Relaxed structures from a DFT study of Fe on Sn's site in SnO2 (P42/mnm)

They can include metastable forms, forms that only their symmetry keeps from distorting, and reference structures, such as a clean host or a free molecule. Many lattices were held, and may come from another functional. Learned potentials proposed many of the starting structures, and made any amorphous part.

A supercell with the defect (1 Fe, 80 O and 39 Sn atoms, net moment 4 μB), relaxed in HSE06:
120
Lattice="9.5191 -4.7596 -6.4013 -4.7596 -9.5191 6.4013 -9.5191 4.7596 -6.4013" pbc="T T T"
O 0.871 -0.873 -11.345
O 1.425 -3.267 -9.628
O -1.451 -1.444 -9.618
O -3.274 1.437 -9.617
O -3.828 -5.671 -7.998
O -0.92 -3.827 -8.007
O 3.823 -3.824 -8.011
Sn -2.376 -2.371 -8.008
Sn 2.364 -2.369 -8.013
O -3.834 -0.915 -8.002
O 0.911 -0.914 -8.028
O -5.678 0.934 -8.006
O -3.3 -8.062 -6.401
O -1.441 -6.209 -6.402
O 3.297 -6.215 -6.401
Sn -4.749 -4.751 -6.4
Sn 0 -4.754 -6.402
Sn 4.747 -4.752 -6.402
O -3.297 -3.289 -6.401
O 1.449 -3.291 -6.405
O 6.195 -3.287 -6.4
O -6.218 -1.451 -6.401
O -1.454 -1.451 -6.401
Sn -4.76 0.008 -6.401
Sn 0 0 -6.401
O -8.052 1.433 -6.402
O -3.289 1.451 -6.397
O -5.647 -8.63 -4.919
O -0.909 -8.603 -4.806
O 3.828 -8.612 -4.794
Sn -2.389 -7.156 -4.823
Sn -7.127 -7.147 -4.815
Sn 2.38 -7.14 -4.799
Sn 7.148 -7.122 -4.823
O -3.829 -5.67 -4.802
O 0.931 -5.67 -4.797
O 5.668 -5.676 -4.805
O -5.678 -3.831 -4.799
O -0.92 -3.827 -4.798
O 3.825 -3.827 -4.795
Sn -7.14 -2.38 -4.802
Sn -2.376 -2.371 -4.794
Sn 2.37 -2.374 -4.797
O -8.601 -0.927 -4.8
O -3.834 -0.915 -4.799
O 0.917 -0.92 -4.783
O -5.676 0.936 -4.794
Sn -7.152 2.387 -4.824
O -1.496 -10.949 -3.225
Sn -4.768 -9.51 -3.246
Sn 0 -9.52 -3.203
Sn 4.773 -9.515 -3.196
O -3.308 -8.076 -3.216
O 1.458 -8.064 -3.199
O 6.224 -8.047 -3.211
O -6.193 -6.242 -3.217
O -1.464 -6.232 -3.212
O 3.302 -6.216 -3.199
Sn -9.518 -4.761 -3.199
Sn -4.748 -4.754 -3.202
Sn -0.011 -4.766 -3.199
Sn 4.759 -4.758 -3.202
O -8.062 -3.303 -3.202
O -3.296 -3.287 -3.19
O 1.433 -3.278 -3.184
O -10.983 -1.472 -3.19
O -6.218 -1.455 -3.202
O -1.452 -1.443 -3.185
Sn -9.532 -0.004 -3.205
Sn -4.76 0 -3.198
Sn 0.009 -0.009 -3.155
O -3.264 1.43 -3.176
Sn 2.392 -11.906 -1.577
O 0.917 -10.455 -1.607
O -5.677 -8.599 -1.618
O -0.926 -8.604 -1.602
O 3.842 -8.592 -1.601
Sn -7.129 -7.145 -1.604
Sn -2.384 -7.148 -1.607
Sn 2.38 -7.139 -1.599
O -8.585 -5.692 -1.606
O -3.84 -5.692 -1.604
O 0.918 -5.688 -1.602
O -10.428 -3.843 -1.596
O -5.691 -3.849 -1.604
O -0.931 -3.849 -1.6
Sn -11.907 -2.397 -1.578
Sn -7.14 -2.379 -1.603
Sn -2.371 -2.364 -1.578
Sn 2.367 -2.372 -1.586
O -8.587 -0.907 -1.607
O -3.851 -0.917 -1.595
O 0.888 -0.889 -1.482
O -1.471 -10.97 -0.004
O 3.292 -10.953 0.001
Sn 0 -9.527 0
O -3.306 -8.068 0
O 1.458 -8.068 0
O -10.955 -6.232 -0.001
O -6.209 -6.229 0.004
O -1.463 -6.231 0
Sn -9.507 -4.767 0.001
Sn -4.759 -4.765 0.001
Sn -0.011 -4.768 -0.001
O -8.056 -3.305 0
O -3.319 -3.31 0
O -1.46 -1.457 0
Fe 0 0 0
O 0.918 -10.453 1.605
O -5.671 -8.605 1.627
O -0.925 -8.604 1.601
Sn -7.124 -7.15 1.612
Sn -2.384 -7.148 1.607
O -8.583 -5.695 1.61
O -3.84 -5.692 1.605
O -0.932 -3.848 1.597
O -1.486 -10.956 3.216
O -3.309 -8.075 3.216
O -6.185 -6.252 3.227
O -5.631 -8.647 4.944

A supercell with the defect (1 Fe, 80 O and 39 Sn atoms, net moment 2 μB), relaxed in HSE06:
120
Lattice="9.5191 -4.7596 -6.4013 -4.7596 -9.5191 6.4013 -9.5191 4.7596 -6.4013" pbc="T T T"
O 0.875 -0.878 -11.322
Sn 0 0 -9.656
O 1.423 -3.28 -9.616
O -1.451 -1.447 -9.598
O -3.268 1.44 -9.613
O -3.838 -5.691 -7.995
O -0.942 -3.848 -7.997
O 3.823 -3.832 -8.008
Sn -2.389 -2.373 -8.001
Sn 2.359 -2.378 -8.005
O -3.845 -0.913 -7.998
O 0.911 -0.918 -8.021
O -5.688 0.943 -8.01
O -3.4 -8.162 -6.401
O -1.497 -6.269 -6.401
O 3.3 -6.214 -6.401
Sn -4.76 -4.756 -6.401
Sn -0.024 -4.775 -6.401
Sn 4.75 -4.746 -6.401
O -3.307 -3.299 -6.401
O 1.437 -3.305 -6.401
O 6.196 -3.286 -6.401
O -1.461 -1.456 -6.401
O -6.226 -1.447 -6.401
Sn -4.773 0.024 -6.401
Sn 0 0 -6.401
O -8.05 1.432 -6.401
O -3.29 1.461 -6.401
O -5.635 -8.641 -4.921
O -0.931 -8.616 -4.807
O 3.849 -8.594 -4.804
Sn -7.107 -7.165 -4.818
Sn -2.419 -7.189 -4.809
Sn 2.38 -7.139 -4.801
Sn 7.178 -7.091 -4.809
O -3.838 -5.692 -4.807
O 0.91 -5.685 -4.804
O 5.69 -5.664 -4.807
O -5.67 -3.829 -4.795
O -0.941 -3.848 -4.806
O 3.823 -3.832 -4.794
Sn -7.139 -2.38 -4.8
Sn -2.389 -2.373 -4.801
Sn 2.359 -2.378 -4.797
O -8.609 -0.931 -4.795
O -3.845 -0.913 -4.804
O 0.912 -0.918 -4.782
O -5.688 0.943 -4.793
Sn -7.172 2.406 -4.818
O -1.492 -10.959 -3.212
Sn 0.002 -9.529 -3.199
Sn 4.779 -9.513 -3.201
O -3.309 -8.073 -3.197
O 1.46 -8.067 -3.203
O 6.23 -8.044 -3.214
O -6.182 -6.24 -3.215
O -1.471 -6.235 -3.215
O 3.3 -6.212 -3.203
Sn -9.517 -4.77 -3.202
Sn -4.74 -4.753 -3.2
Sn -0.019 -4.766 -3.201
Sn 4.758 -4.75 -3.199
O -8.059 -3.307 -3.198
O -3.289 -3.285 -3.187
O 1.423 -3.28 -3.186
O -10.99 -1.475 -3.187
O -6.22 -1.452 -3.198
O -1.451 -1.446 -3.205
Sn -9.538 -0.007 -3.2
Sn -4.761 0.011 -3.202
O -3.268 1.44 -3.189
Sn 0 0 -3.147
Sn 2.412 -11.925 -1.584
O 0.929 -10.462 -1.608
O -5.671 -8.601 -1.619
O -0.915 -8.606 -1.597
O 3.85 -8.588 -1.606
Sn -7.119 -7.142 -1.604
Sn -2.371 -7.146 -1.6
Sn 2.38 -7.139 -1.601
O -8.583 -5.687 -1.607
O -3.818 -5.671 -1.596
O 0.91 -5.691 -1.606
O -10.45 -3.856 -1.595
O -5.67 -3.834 -1.598
O -0.922 -3.828 -1.594
Sn -11.938 -2.429 -1.592
Sn -7.139 -2.38 -1.6
Sn 2.348 -2.354 -1.584
Sn -2.341 -2.331 -1.592
O -8.609 -0.925 -1.597
O -3.829 -0.904 -1.595
O 0.875 -0.878 -1.48
O -1.47 -10.981 0
O 3.29 -10.951 0
Sn 0.014 -9.544 0
O -3.299 -8.063 0
O 1.466 -8.073 0
O -10.956 -6.233 0
O -6.197 -6.214 0
O -1.453 -6.22 0
Sn -9.51 -4.773 0
Sn 0.001 -4.763 0
Sn -4.736 -4.743 0
O -8.06 -3.306 0
O -3.262 -3.25 0
O -1.359 -1.357 0
Fe 0 -0.001 0
O 0.929 -10.462 1.609
O -5.671 -8.601 1.619
O -0.915 -8.606 1.597
Sn -7.119 -7.141 1.604
Sn -2.37 -7.146 1.6
O -8.583 -5.687 1.607
O -3.818 -5.671 1.596
O -0.922 -3.827 1.594
O -1.492 -10.959 3.212
O -3.309 -8.072 3.197
O -6.182 -6.24 3.215
O -5.635 -8.641 4.921
